Relaxed crystal structures

Bi8Se9 (R-3m), relaxed in r2SCAN+D4:
{"group": "R-3m", "cell": {"a": 4.193, "c": 100.649}, "sites": [["Bi", "6c", 0, 0, 0.1153], ["Bi", "6c", 0, 0, 0.1754], ["Bi", "6c", 0, 0, 0.3524], ["Bi", "6c", 0, 0, 0.4107], ["Se", "3a", 0, 0, 0], ["Se", "6c", 0, 0, 0.0623], ["Se", "6c", 0, 0, 0.2368], ["Se", "6c", 0, 0, 0.2992], ["Se", "6c", 0, 0, 0.464]]}

Bi2Te3 (R-3m), no spin, relaxed in r2SCAN+D4:
{"group": "R-3m", "cell": {"a": 4.4, "c": 31.701}, "sites": [["Bi", "6c", 0, 0, 0.3978], ["Te", "3a", 0, 0, 0], ["Te", "6c", 0, 0, 0.215]]}

Bi2Se3 (R-3m), no spin, relaxed in r2SCAN+D4:
{"group": "R-3m", "cell": {"a": 4.148, "c": 29.555}, "sites": [["Bi", "6c", 0, 0, 0.3988], ["Se", "3a", 0, 0, 0], ["Se", "6c", 0, 0, 0.2154]]}
